Relaxed point defects in Cd3Zn2TeSe4 (Imm2)

Each is one defect in a periodic cell, named by the atoms that it adds and removes. Nearby atoms may have rearranged, and its site needn't be the most stable one. Unless it was free, the lattice is the bulk crystal's, which may come from another functional.

One Se vacancy (Cd15Se19Te5Zn10, charge +2), relaxed in r2SCAN+rVV10:
49
Lattice="-8.4308 0 -5.9294 -2.1077 10.7387 -2.9647 4.2154 0 -11.8589" pbc="T T T"
Te -4.304 10.689 -18.96
Zn -4.185 4.364 -17.67
Cd -4.134 8.255 -17.614
Se -2.098 4.556 -16.326
Se -6.315 8.19 -16.131
Se -2.074 8.347 -16.024
Cd -1.614 2.409 -15.003
Cd -2.013 10.688 -14.873
Zn -6.363 6.257 -14.659
Zn -2.066 6.349 -14.642
Cd -6.313 10.134 -14.491
Se -4.214 6.215 -13.371
Se 0.022 6.252 -13.359
Se 0.022 2.355 -13.022
Te 0.09 10.673 -13.043
Zn 0.006 4.445 -11.752
Cd -8.456 8.346 -11.688
Cd -0.072 8.259 -11.67
Cd -4.216 8.353 -11.736
Zn -4.21 4.894 -11.391
Se -6.338 4.511 -10.363
Se -2.079 4.481 -10.351
Se 2.122 4.479 -10.419
Se -6.32 8.381 -10.151
Te -6.402 0.064 -10.111
Te -2.012 0.087 -10.096
Se -2.148 8.35 -10.107
Cd 1.618 2.369 -9.055
Cd -6.359 10.682 -8.879
Cd -2.203 10.705 -8.947
Cd -6.247 2.473 -8.698
Zn -6.344 6.39 -8.742
Zn -2.101 6.352 -8.71
Cd -2.179 2.472 -8.618
Se -8.423 6.227 -7.412
Se -4.222 6.256 -7.439
Se 0 6.266 -7.402
Se -8.402 2.379 -7.187
Se -0.013 2.379 -7.079
Se -4.237 2.35 -7.043
Zn -4.187 4.454 -5.796
Zn -0.029 4.457 -5.772
Cd -4.196 8.299 -5.777
Se -2.108 4.521 -4.437
Se -2.113 8.375 -4.178
Te -2.147 0.009 -4.128
Cd -2.087 2.458 -2.803
Zn -2.081 6.367 -2.815
Cd 0.008 0.027 -0.138

One Se vacancy (Cd15Se19Te5Zn10, charge -2), relaxed in r2SCAN+rVV10:
49
Lattice="-8.4308 0 -5.9294 -2.1077 10.7387 -2.9647 4.2154 0 -11.8589" pbc="T T T"
Te -4.086 10.717 -19.078
Zn -4.268 4.322 -17.556
Cd -4.205 8.336 -17.602
Se -2.202 4.279 -16.12
Se -6.326 8.37 -16.042
Se -2.06 8.409 -15.988
Zn -6.348 6.306 -14.758
Zn -2.108 6.305 -14.702
Cd 2.057 10.706 -14.716
Cd -2.597 2.087 -14.193
Cd -5.64 2.771 -13.842
Se -4.23 6.378 -13.392
Se 0.005 6.246 -13.315
Se -0.088 2.331 -13.089
Cd -3.889 0.339 -12.483
Zn -4.521 4.304 -12.052
Cd -8.416 8.399 -11.852
Cd 0.125 0.057 -11.7
Zn -0.004 4.334 -11.672
Cd -4.192 8.374 -11.696
Cd 0.027 8.4 -11.745
Se -2.259 4.465 -10.535
Te -6.03 0.048 -10.378
Se 2.079 4.334 -10.288
Se -6.414 4.497 -10.336
Se -6.35 8.318 -10.164
Te -2.168 0.019 -10.148
Se -2.1 8.368 -10.107
Te 2.175 0.261 -9.829
Cd -6.24 10.717 -9.043
Cd -6.347 2.333 -8.794
Cd -2.028 2.465 -8.806
Zn -2.173 6.269 -8.826
Zn -6.394 6.321 -8.707
Se -4.271 6.183 -7.377
Se -0.061 6.209 -7.442
Se -8.467 6.204 -7.34
Se -4.191 2.368 -7.211
Se 0.097 2.376 -7.239
Te -4.147 10.729 -7.166
Se -8.431 2.304 -7.149
Cd 0.094 0.05 -5.977
Zn -0.059 4.334 -5.788
Cd -4.212 8.292 -5.769
Zn -4.356 4.299 -5.699
Se -2.173 4.477 -4.436
Se -2.059 8.395 -4.219
Cd -2.164 2.41 -2.76
Zn -2.119 6.356 -2.815

One Se vacancy (Cd15Se19Te5Zn10, charge -1, atomic moments summing to 0.5 μB), relaxed in r2SCAN+rVV10:
49
Lattice="-8.4308 0 -5.9294 -2.1077 10.7387 -2.9647 4.2154 0 -11.8589" pbc="T T T"
Zn -4.244 4.331 -17.573
Cd -4.194 8.297 -17.592
Se -2.178 4.293 -16.143
Te -2.035 0.005 -16.009
Se -6.323 8.414 -16.04
Se -2.057 8.383 -15.976
Zn -6.368 6.336 -14.768
Zn -2.081 6.287 -14.69
Cd 2.066 10.708 -14.72
Cd -2.612 2.212 -14.228
Cd -5.601 2.651 -13.947
Se -4.241 6.304 -13.4
Se 0.024 6.226 -13.302
Se -0.127 2.331 -13.089
Cd -4.022 0.38 -12.4
Zn -4.407 4.327 -11.945
Cd -8.421 8.385 -11.831
Cd 0.126 0.039 -11.736
Zn 0.005 4.321 -11.66
Cd -4.239 8.358 -11.737
Cd 0.026 8.383 -11.743
Se -2.235 4.453 -10.496
Te -6.1 0.045 -10.356
Se -6.378 4.48 -10.387
Se 2.115 4.335 -10.266
Te -2.187 0.025 -10.204
Se -2.134 8.367 -10.151
Se -6.357 8.367 -10.149
Te 2.16 0.236 -9.853
Cd -6.351 2.345 -8.777
Cd -2.007 2.431 -8.784
Zn -2.196 6.301 -8.813
Zn -6.357 6.34 -8.749
Se -0.066 6.229 -7.459
Se -8.438 6.198 -7.369
Se -4.272 6.188 -7.38
Se -4.183 2.349 -7.212
Se 0.162 2.385 -7.247
Te -4.14 10.723 -7.153
Se -8.444 2.306 -7.147
Cd -4.171 0.004 -5.989
Cd 0.058 0.038 -6.01
Zn -0.062 4.352 -5.815
Cd -4.208 8.286 -5.759
Zn -4.323 4.295 -5.726
Se -2.156 4.476 -4.443
Se -2.059 8.4 -4.206
Cd -2.179 2.41 -2.766
Zn -2.107 6.357 -2.817

One Se vacancy (Cd15Se19Te5Zn10, charge -3, atomic moments summing to 0.5 μB), relaxed in r2SCAN+rVV10:
49
Lattice="-8.4308 0 -5.9294 -2.1077 10.7387 -2.9647 4.2154 0 -11.8589" pbc="T T T"
Cd -6.358 10.729 -20.606
Cd -4.226 8.359 -17.654
Zn -4.25 4.328 -17.544
Se -2.148 4.319 -16.197
Se -6.344 8.259 -16.085
Te -2.04 0.114 -15.963
Se -2.073 8.38 -16.046
Zn -6.318 6.235 -14.747
Zn -2.113 6.291 -14.736
Cd -2.692 2.342 -13.983
Cd -5.576 2.575 -13.611
Se -4.206 6.453 -13.392
Se 0.005 6.204 -13.333
Te -8.219 10.732 -13.205
Se -0.077 2.334 -13.092
Cd -4.187 0.247 -12.606
Zn -4.284 4.315 -12.137
Cd 0.09 0.014 -11.776
Cd -8.445 8.359 -11.77
Cd 0.017 8.373 -11.794
Cd -4.21 8.5 -11.731
Zn 0.073 4.313 -11.649
Se -2.169 4.484 -10.503
Se -6.33 4.484 -10.402
Te -2.274 0.061 -10.311
Se 2.127 4.244 -10.232
Se -6.339 8.336 -10.139
Se -2.105 8.391 -10.133
Te 2.098 0.207 -9.898
Cd -6.379 10.73 -8.975
Cd -6.335 2.375 -8.78
Cd -2.017 2.416 -8.824
Zn -6.373 6.291 -8.755
Zn -2.136 6.301 -8.829
Se -8.449 6.201 -7.361
Se -4.237 6.226 -7.413
Se -0.036 6.215 -7.429
Se -4.168 2.366 -7.208
Se 0.107 2.362 -7.236
Se -8.426 2.311 -7.147
Cd 0.099 0.046 -5.949
Zn -4.326 4.343 -5.754
Zn -0.028 4.331 -5.791
Cd -4.193 8.317 -5.778
Se -2.149 4.475 -4.449
Te -2.079 -0.001 -4.223
Se -2.086 8.396 -4.163
Cd -2.158 2.41 -2.759
Zn -2.115 6.338 -2.807

One Te vacancy (Cd15Se20Te4Zn10, charge +2), relaxed in r2SCAN+rVV10:
49
Lattice="-8.4308 0 -5.9294 -2.1077 10.7387 -2.9647 4.2154 0 -11.8589" pbc="T T T"
Te -4.263 10.733 -19.028
Zn -4.205 4.389 -17.665
Cd -4.211 8.29 -17.71
Se -2.118 4.541 -16.323
Se -6.277 8.339 -16.054
Se -2.159 8.336 -16.05
Cd -6.612 10.727 -15.174
Cd -1.819 10.732 -15.198
Cd -2.08 2.44 -14.765
Zn -6.354 6.347 -14.63
Zn -2.076 6.334 -14.642
Se -4.21 6.202 -13.351
Se 0.017 6.198 -13.344
Se -4.161 2.361 -13.124
Se -0.049 2.392 -13.083
Te -0.218 10.733 -12.989
Cd 4.08 0.002 -11.818
Zn -4.253 4.335 -11.704
Zn 0.047 4.391 -11.673
Cd 0.031 8.236 -11.717
Cd -8.487 8.261 -11.68
Cd -4.197 7.87 -11.392
Se -6.319 4.504 -10.374
Se -2.108 4.53 -10.411
Se 2.136 4.539 -10.375
Se -6.357 8.402 -10.107
Se -2.051 8.447 -10.083
Te -6.102 0.004 -10.009
Cd 2.124 2.494 -8.756
Cd -6.368 2.476 -8.711
Zn -6.335 6.358 -8.739
Zn -2.103 6.401 -8.744
Cd -2.09 2.889 -8.419
Se -8.435 6.215 -7.447
Se -4.212 6.217 -7.437
Se -0.016 6.214 -7.402
Se -8.453 2.341 -7.122
Se -4.246 2.348 -7.133
Se 0.058 2.323 -7.109
Cd -4.177 0.006 -5.906
Cd 0.082 0.019 -5.772
Zn -4.231 4.394 -5.764
Cd -4.223 8.242 -5.761
Zn 0.007 4.372 -5.747
Se -2.114 4.509 -4.467
Se -2.142 8.396 -4.161
Te -2.093 -0.001 -4.079
Cd -2.109 2.493 -2.787
Zn -2.106 6.353 -2.84

One Te vacancy (Cd15Se20Te4Zn10, charge -2), relaxed in r2SCAN+rVV10:
49
Lattice="-8.4308 0 -5.9294 -2.1077 10.7387 -2.9647 4.2154 0 -11.8589" pbc="T T T"
Te -4.272 10.711 -19.019
Zn -4.211 4.388 -17.661
Cd -4.283 8.283 -17.536
Se -2.105 4.437 -16.297
Se -2.12 8.423 -16.014
Se -6.281 8.544 -15.86
Zn -6.306 6.381 -14.793
Cd 1.977 10.737 -14.845
Zn -2.112 6.357 -14.73
Cd -2.092 2.398 -14.56
Cd -2.883 10.144 -13.927
Se -4.229 6.157 -13.413
Se 0.021 6.31 -13.339
Te -8.207 10.729 -13.193
Te -0.217 10.729 -13.12
Se -4.222 2.235 -13.005
Se -0.075 2.187 -12.895
Cd -4.138 8.531 -12.102
Zn -4.195 4.347 -11.781
Zn -0.041 4.361 -11.817
Cd -8.369 8.346 -11.73
Cd 0.125 8.376 -11.58
Cd -3.375 0.587 -10.866
Se -6.341 4.45 -10.415
Se 2.094 4.464 -10.425
Se -2.11 4.645 -10.43
Se -6.166 8.405 -10.255
Se -2.152 8.434 -10.182
Cd -2.163 2.266 -9.108
Zn -6.297 6.367 -8.851
Cd -6.32 10.728 -8.924
Zn -2.127 6.438 -8.766
Cd -6.315 2.358 -8.735
Cd 2.143 2.395 -8.711
Se -4.238 6.244 -7.419
Se -0.006 6.246 -7.435
Se -8.4 6.268 -7.444
Se -0.117 2.361 -7.305
Se -4.162 2.35 -7.187
Se -8.464 2.358 -7.187
Cd 0.126 0.049 -6.032
Zn -4.23 4.347 -5.799
Zn -0.038 4.349 -5.845
Cd -4.264 8.331 -5.764
Se -2.125 4.454 -4.432
Te -2.017 0.019 -4.203
Se -2.08 8.376 -4.235
Zn -2.111 6.353 -2.833
Cd -2.285 2.397 -2.702

One Te vacancy (Cd15Se20Te4Zn10, charge +1, atomic moments summing to 0.5 μB), relaxed in r2SCAN+rVV10:
49
Lattice="-8.4308 0 -5.9294 -2.1077 10.7387 -2.9647 4.2154 0 -11.8589" pbc="T T T"
Te -4.352 10.728 -19.013
Zn -4.203 4.391 -17.668
Cd -4.218 8.258 -17.672
Se -2.093 4.526 -16.338
Se -6.284 8.409 -16.025
Se -2.165 8.418 -16.02
Cd -5.755 10.731 -14.77
Cd -2.703 10.733 -14.754
Cd 1.877 10.734 -14.821
Cd -2.086 2.465 -14.722
Zn -6.353 6.361 -14.705
Zn -2.062 6.365 -14.708
Se -4.207 6.211 -13.39
Se 0.033 6.247 -13.339
Se -4.165 2.299 -13.091
Te -8.079 10.736 -13.111
Se -0.061 2.326 -13.04
Zn -4.248 4.324 -11.763
Zn 0.03 4.377 -11.73
Cd -8.479 8.337 -11.717
Cd 0.07 8.351 -11.726
Cd -4.189 7.916 -11.446
Se -6.32 4.484 -10.387
Se -2.119 4.538 -10.423
Se 2.136 4.492 -10.383
Te 1.744 0.003 -10.165
Se -6.347 8.412 -10.12
Se -2.044 8.425 -10.101
Cd -6.359 2.402 -8.75
Cd 2.168 2.394 -8.764
Zn -6.314 6.345 -8.779
Cd -6.346 10.735 -8.805
Zn -2.102 6.396 -8.734
Cd -2.092 2.84 -8.473
Se -8.42 6.222 -7.46
Se -0.011 6.239 -7.406
Se -4.218 6.254 -7.42
Se -8.44 2.341 -7.144
Se -4.24 2.327 -7.141
Se 0.061 2.345 -7.135
Te -4.139 10.737 -7.126
Cd 0.184 0.019 -5.843
Zn -4.202 4.393 -5.801
Zn -0.004 4.391 -5.763
Cd -4.26 8.313 -5.738
Se -2.119 4.463 -4.447
Se -2.131 8.386 -4.187
Zn -2.105 6.341 -2.85
Cd -2.149 2.413 -2.754

One Te vacancy (Cd15Se20Te4Zn10, charge -1, atomic moments summing to 0.5 μB), relaxed in r2SCAN+rVV10:
49
Lattice="-8.4308 0 -5.9294 -2.1077 10.7387 -2.9647 4.2154 0 -11.8589" pbc="T T T"
Te -4.269 10.721 -19.009
Zn -4.206 4.397 -17.646
Cd -4.244 8.297 -17.528
Se -2.08 4.444 -16.301
Se -2.123 8.461 -15.945
Se -6.26 8.578 -15.843
Cd 1.982 10.733 -14.838
Zn -6.312 6.41 -14.743
Zn -2.089 6.354 -14.715
Cd -2.097 2.407 -14.566
Cd -2.789 10.517 -14.131
Se -4.209 6.22 -13.381
Se 0.027 6.262 -13.296
Te -0.19 10.729 -13.067
Se -4.189 2.235 -12.951
Se -0.074 2.158 -12.876
Cd -4.104 8.603 -12.131
Zn -4.204 4.374 -11.759
Zn 0.003 4.324 -11.745
Cd -8.401 8.332 -11.713
Cd 0.135 8.35 -11.575
Cd -3.468 0.225 -11.079
Se -6.372 4.481 -10.443
Se 2.123 4.478 -10.363
Se -2.112 4.554 -10.404
Se -6.159 8.432 -10.299
Te -6.135 0.009 -10.176
Se -2.164 8.424 -10.224
Cd -2.211 2.168 -9.147
Zn -6.301 6.402 -8.872
Cd -6.336 10.725 -8.939
Zn -2.15 6.408 -8.782
Cd -6.347 2.423 -8.743
Cd 2.163 2.397 -8.654
Se -8.39 6.28 -7.429
Se -4.25 6.261 -7.421
Se -0.028 6.253 -7.445
Se -0.143 2.327 -7.335
Se -4.158 2.332 -7.242
Se -8.467 2.36 -7.163
Cd 0.124 0.036 -6.032
Zn -0.084 4.325 -5.875
Zn -4.197 4.346 -5.828
Cd -4.279 8.34 -5.738
Se -2.131 4.441 -4.413
Te -2.033 0.004 -4.216
Se -2.1 8.369 -4.21
Zn -2.11 6.346 -2.808
Cd -2.258 2.362 -2.703

One Te vacancy (Cd15Se20Te4Zn10, charge -3, atomic moments summing to 0.5 μB), relaxed in r2SCAN+rVV10:
49
Lattice="-8.4308 0 -5.9294 -2.1077 10.7387 -2.9647 4.2154 0 -11.8589" pbc="T T T"
Te -4.277 10.706 -19.01
Zn -4.225 4.372 -17.644
Cd -4.292 8.286 -17.528
Se -2.129 4.427 -16.272
Se -2.091 8.346 -16.064
Se -6.307 8.516 -15.883
Zn -6.288 6.375 -14.759
Zn -2.173 6.338 -14.698
Cd -2.107 2.379 -14.537
Cd -2.934 10.211 -14.184
Se -4.245 6.242 -13.343
Se 0 6.319 -13.345
Te -8.146 10.733 -13.203
Se -4.281 2.305 -13.054
Te -0.284 10.715 -13.149
Se -0.036 2.239 -12.936
Cd -4.096 8.777 -12.098
Cd 4.053 0 -11.844
Zn -4.186 4.383 -11.778
Zn -0.046 4.383 -11.81
Cd -8.332 8.364 -11.714
Cd 0.083 8.379 -11.577
Cd -3.32 0.554 -11.063
Se -6.334 4.438 -10.388
Se 2.086 4.474 -10.415
Se -2.097 4.589 -10.407
Se -6.155 8.375 -10.212
Se -2.139 8.413 -10.123
Cd -2.236 2.112 -9.114
Cd -6.306 10.701 -8.915
Zn -6.306 6.36 -8.817
Zn -2.068 6.402 -8.765
Cd -6.278 2.338 -8.717
Cd 2.078 2.385 -8.737
Se -4.209 6.219 -7.424
Se 0.028 6.237 -7.395
Se -8.418 6.252 -7.42
Se -0.149 2.348 -7.287
Se -8.452 2.348 -7.182
Se -4.175 2.348 -7.119
Cd 0.166 0.043 -6.013
Zn -0.014 4.324 -5.835
Zn -4.254 4.361 -5.775
Cd -4.223 8.311 -5.787
Se -2.118 4.484 -4.44
Te -1.999 0.024 -4.189
Se -2.061 8.385 -4.224
Zn -2.118 6.36 -2.819
Cd -2.253 2.433 -2.73

One Cd vacancy (Cd14Se20Te5Zn10, charge -2), loosely relaxed in r2SCAN+rVV10:
49
Lattice="-8.4308 0 -5.9294 -2.1077 10.7387 -2.9647 4.2154 0 -11.8589" pbc="T T T"
Zn -4.199 4.369 -17.705
Cd -4.195 8.495 -17.706
Te -2.428 0.005 -16.281
Se -2.098 4.479 -16.276
Se -6.324 8.374 -16.062
Se -2.132 8.381 -16.056
Cd -6.324 10.736 -14.852
Cd -2.074 2.257 -14.752
Zn -6.334 6.351 -14.687
Zn -2.09 6.353 -14.685
Se -4.216 6.236 -13.331
Se 0.006 6.262 -13.325
Se -4.208 2.352 -13.108
Se -0.015 2.352 -13.097
Te -4.171 10.737 -13.075
Cd 0.14 -0.001 -11.825
Cd -0.004 8.472 -11.789
Zn -4.223 4.358 -11.718
Zn 0.012 4.386 -11.735
Cd -4.229 8.309 -11.682
Cd -8.56 8.302 -11.575
Se -6.323 4.474 -10.356
Se -2.107 4.49 -10.369
Se 2.102 4.481 -10.361
Te 2.416 0.002 -10.342
Se -6.326 8.383 -10.105
Se -2.087 8.386 -10.124
Te -6.312 0.002 -10.047
Cd -2.134 10.735 -8.859
Cd 2.105 2.27 -8.828
Cd -2.112 2.42 -8.709
Zn -6.342 6.358 -8.734
Zn -2.117 6.356 -8.74
Cd -6.445 2.443 -8.616
Se -8.426 6.285 -7.383
Se -4.211 6.256 -7.384
Se -0.008 6.263 -7.386
Se 0.031 2.345 -7.155
Se -4.216 2.355 -7.141
Te -4.25 10.729 -7.074
Se -8.424 2.25 -6.96
Cd -4.323 0.004 -5.835
Zn -4.219 4.377 -5.757
Zn -0.005 4.382 -5.779
Cd -4.114 8.294 -5.65
Se -2.094 4.447 -4.418
Se -2.123 8.503 -4.007
Zn -2.096 6.394 -2.883
Cd -1.984 2.425 -2.673

One interstitial Se atom (Cd15Se21Te5Zn10, charge -2), loosely relaxed in r2SCAN+rVV10:
51
Lattice="-8.4308 0 -5.9294 -2.1077 10.7387 -2.9647 4.2154 0 -11.8589" pbc="T T T"
Zn -4.203 4.358 -17.632
Cd -4.204 8.471 -17.602
Se -2.114 4.295 -16.276
Se -4.196 10.687 -16.19
Se -6.465 8.198 -15.996
Se -1.984 8.183 -15.992
Zn -6.364 6.235 -14.694
Zn -2.034 6.18 -14.745
Cd -2.078 2.164 -14.638
Cd -6.214 10.698 -14.612
Cd -2.252 10.722 -14.544
Se -4.185 6.264 -13.431
Se 0.035 6.313 -13.365
Te -8.498 10.726 -13.087
Te 0.053 10.725 -13.059
Se -4.294 2.482 -12.981
Se 0.101 2.503 -12.992
Zn -4.281 4.496 -11.753
Zn 0.138 4.509 -11.749
Cd -8.402 8.294 -11.717
Cd -0.044 8.304 -11.659
Cd -4.146 8.105 -11.63
Se -2.069 4.63 -10.482
Se 2.161 4.391 -10.339
Se -6.337 4.492 -10.332
Se -6.307 8.202 -10.151
Se -2.105 8.38 -10.018
Te -2.194 0.026 -9.442
Cd -2.027 2.708 -8.754
Cd -6.277 2.4 -8.729
Zn -6.403 6.292 -8.677
Zn -2.083 6.334 -8.715
Cd 2.125 2.38 -8.644
Te -8.307 10.698 -7.765
Se -4.231 6.24 -7.441
Se -0.004 6.181 -7.376
Se -8.456 2.424 -7.266
Se -8.456 6.281 -7.319
Se -4.149 2.547 -7.214
Se -0.008 2.403 -7.095
Cd -3.968 0.015 -6.438
Cd -0.131 0.035 -5.955
Cd -4.261 8.297 -5.812
Zn 0.007 4.393 -5.71
Zn -4.259 4.46 -5.741
Se -2.12 4.565 -4.45
Se -2.121 8.343 -4.288
Te -2.239 0.029 -4.181
Cd -2.187 2.494 -2.832
Zn -2.078 6.407 -2.802
Cd -0.091 0.022 -0.24

One interstitial Se atom (Cd15Se21Te5Zn10, charge -1, atomic moments summing to 0.6 μB), relaxed in r2SCAN+rVV10:
51
Lattice="-8.4308 0 -5.9294 -2.1077 10.7387 -2.9647 4.2154 0 -11.8589" pbc="T T T"
Zn -4.204 4.337 -17.632
Cd -4.239 8.253 -17.515
Se -4.211 10.705 -16.465
Se -2.104 4.36 -16.295
Se -6.487 8.197 -15.983
Se -1.984 8.185 -15.997
Cd -6.301 10.716 -14.829
Cd -2.119 10.714 -14.816
Zn -2.054 6.206 -14.686
Zn -6.347 6.251 -14.633
Cd -2.112 2.397 -14.544
Se -4.186 6.293 -13.373
Se 0.029 6.28 -13.343
Te -8.434 10.736 -13.071
Se -4.328 2.523 -12.974
Se 0.116 2.509 -12.998
Te 0.017 10.729 -13.029
Zn -4.261 4.527 -11.693
Zn 0.117 4.494 -11.691
Cd -8.399 8.306 -11.708
Cd -4.18 8.268 -11.679
Cd -0.077 8.291 -11.669
Se -2.069 4.589 -10.428
Se 2.168 4.433 -10.327
Se -6.349 4.532 -10.329
Se -6.296 8.309 -10.131
Se -2.14 8.39 -10.034
Te -2.115 0.034 -9.885
Cd -2.06 2.572 -8.771
Cd -6.281 2.425 -8.747
Cd 2.087 2.406 -8.664
Zn -2.099 6.34 -8.72
Zn -6.362 6.351 -8.687
Te -8.39 10.656 -7.597
Se -8.448 6.23 -7.361
Se -4.223 6.202 -7.427
Se -0.012 6.2 -7.371
Se -8.421 2.383 -7.222
Se -4.159 2.431 -7.197
Se -0.033 2.372 -7.101
Cd -4.005 0.014 -6.173
Cd -0.064 0.023 -5.91
Zn -4.227 4.391 -5.757
Cd -4.211 8.24 -5.789
Zn -0.007 4.386 -5.736
Se -2.117 4.542 -4.449
Se -2.096 8.353 -4.241
Te -2.155 0.005 -4.094
Cd -2.131 2.5 -2.809
Zn -2.098 6.385 -2.805
Cd -0.147 0.01 -0.166

One interstitial Te atom (Cd15Se20Te6Zn10, charge -2), loosely relaxed in r2SCAN+rVV10:
51
Lattice="-8.4308 0 -5.9294 -2.1077 10.7387 -2.9647 4.2154 0 -11.8589" pbc="T T T"
Cd -4.225 8.283 -17.557
Zn -4.385 4.514 -17.408
Se -1.913 8.464 -16.305
Se -6.402 8.401 -16.063
Te -2.249 0.101 -15.84
Zn -1.621 6.282 -15.27
Te -4.013 5.368 -14.991
Cd -2.347 2.78 -14.887
Zn -6.48 6.335 -14.699
Se 0.038 6.264 -13.485
Se -0.174 2.342 -13.345
Te -4.153 10.678 -13.222
Se -4.335 2.367 -13.031
Te -8.373 10.627 -12.874
Se -5.447 6.631 -12.351
Cd 0.034 0.038 -12.091
Zn -0.328 4.315 -11.968
Cd -4.316 0.026 -11.882
Cd 0.04 8.337 -11.867
Zn -4.557 4.464 -11.686
Cd -8.059 8.072 -11.659
Cd -4.244 8.627 -11.329
Se -2.334 4.535 -10.576
Se 1.573 4.462 -10.568
Te 2.063 0.051 -10.205
Se -6.452 4.295 -10.094
Se -1.954 8.466 -10.133
Se -6.367 8.604 -9.659
Cd -1.951 2.419 -9.031
Cd 2.11 2.542 -8.854
Zn -2.151 6.347 -8.933
Zn -6.358 6.341 -8.689
Cd -6.334 2.296 -8.426
Se -4.126 6.226 -7.553
Se -0.209 6.138 -7.484
Se -3.944 2.219 -7.314
Se -8.46 6.234 -7.344
Se 0.023 2.345 -7.23
Se -8.459 2.401 -6.886
Zn -3.644 4.276 -6.054
Cd -3.985 8.31 -5.969
Cd 0.18 0.07 -5.929
Zn 0.122 4.335 -5.799
Cd -4.251 0.245 -5.592
Se -5.684 4.389 -4.955
Se -1.87 4.479 -4.413
Se -1.946 8.333 -4.286
Te -1.926 0.131 -4.114
Cd -2.059 10.631 -3.012
Zn -2.034 6.382 -2.842
Cd -2.031 2.522 -2.648

One interstitial Te atom (Cd15Se20Te6Zn10, charge -1, atomic moments summing to 0.7 μB), loosely relaxed in r2SCAN+rVV10:
51
Lattice="-8.4308 0 -5.9294 -2.1077 10.7387 -2.9647 4.2154 0 -11.8589" pbc="T T T"
Cd -4.203 8.291 -17.554
Zn -4.219 4.53 -17.39
Se -1.903 8.474 -16.284
Se -6.383 8.386 -16.064
Te -2.196 0.077 -15.871
Zn -1.528 6.353 -15.181
Cd -6.428 10.735 -14.856
Cd -2.278 2.709 -14.794
Te -3.9 5.473 -14.845
Zn -6.605 6.325 -14.765
Se 0.117 6.251 -13.426
Se -0.114 2.363 -13.278
Te -4.17 10.702 -13.239
Se -4.307 2.336 -13.041
Te -8.423 10.702 -12.94
Se -5.254 6.477 -12.519
Cd 0.056 0.039 -12.068
Zn -0.23 4.324 -11.883
Cd 0.038 8.344 -11.837
Cd -8.299 8.202 -11.69
Zn -4.485 4.342 -11.608
Cd -4.226 8.59 -11.453
Se -2.268 4.527 -10.527
Se 1.725 4.473 -10.518
Te 2.064 0.05 -10.164
Se -6.466 4.323 -10.14
Se -1.992 8.447 -10.145
Se -6.389 8.497 -9.88
Cd -1.997 2.407 -8.976
Zn -2.171 6.363 -8.897
Cd -10.5 10.688 -8.903
Cd 2.107 2.516 -8.811
Zn -6.35 6.339 -8.718
Cd -6.39 2.33 -8.459
Se -4.162 6.242 -7.534
Se -0.214 6.19 -7.439
Se -4.024 2.236 -7.307
Se -8.411 6.24 -7.341
Se 0.002 2.371 -7.228
Se -8.488 2.418 -6.908
Zn -3.754 4.291 -6.058
Cd 0.124 0.067 -5.979
Cd -4.007 8.347 -5.976
Zn 0.069 4.345 -5.793
Cd -4.28 0.118 -5.743
Se -5.801 4.397 -4.877
Se -1.944 4.493 -4.435
Te -1.987 0.114 -4.194
Se -2.036 8.366 -4.22
Zn -1.988 6.37 -2.825
Cd -2.035 2.492 -2.71

One interstitial Cd atom (Cd16Se20Te5Zn10, charge +2), relaxed in r2SCAN+rVV10:
51
Lattice="-8.4308 0 -5.9294 -2.1077 10.7387 -2.9647 4.2154 0 -11.8589" pbc="T T T"
Zn -4.226 4.398 -17.611
Cd -4.312 8.217 -17.603
Cd -2.09 10.722 -17.483
Se -2.11 4.551 -16.308
Te -2.278 0 -16.081
Se -6.352 8.371 -16.002
Se -2.095 8.428 -16.028
Cd -2.199 2.522 -14.651
Zn -6.334 6.342 -14.661
Zn -2.13 6.296 -14.598
Se -0.001 6.189 -13.352
Se -4.227 6.239 -13.338
Se 0.017 2.311 -13.075
Se -4.227 2.369 -13.028
Te -8.477 10.734 -13.049
Te -4.33 10.734 -12.952
Te 0.148 10.728 -12.954
Cd -4.249 0.001 -11.877
Zn -4.216 4.407 -11.69
Cd 0.005 8.227 -11.69
Cd -8.396 8.288 -11.717
Cd -4.258 8.265 -11.665
Zn -0.013 4.433 -11.636
Cd 0.008 0.014 -11.497
Se -6.307 4.514 -10.37
Se -2.11 4.5 -10.368
Se 2.106 4.503 -10.383
Se -2.117 8.327 -10.14
Se -6.344 8.373 -10.07
Cd -1.868 10.726 -9.184
Cd -6.272 2.444 -8.763
Cd -2.136 2.469 -8.7
Cd 2.121 2.49 -8.705
Zn -6.336 6.344 -8.735
Zn -2.075 6.339 -8.717
Se -8.434 6.21 -7.409
Se -4.213 6.195 -7.442
Se 0.015 6.217 -7.4
Se -8.378 2.395 -7.153
Se -0.004 2.39 -7.164
Te -4.02 10.728 -7.183
Se -4.228 2.362 -7.106
Cd -4.202 0 -5.986
Zn -4.22 4.393 -5.772
Zn 0.034 4.391 -5.755
Cd -4.129 8.19 -5.779
Se -2.102 4.526 -4.477
Se -2.072 8.333 -4.178
Cd -2.01 2.526 -2.819
Zn -2.103 6.317 -2.795
Cd -0.214 0 -0.285
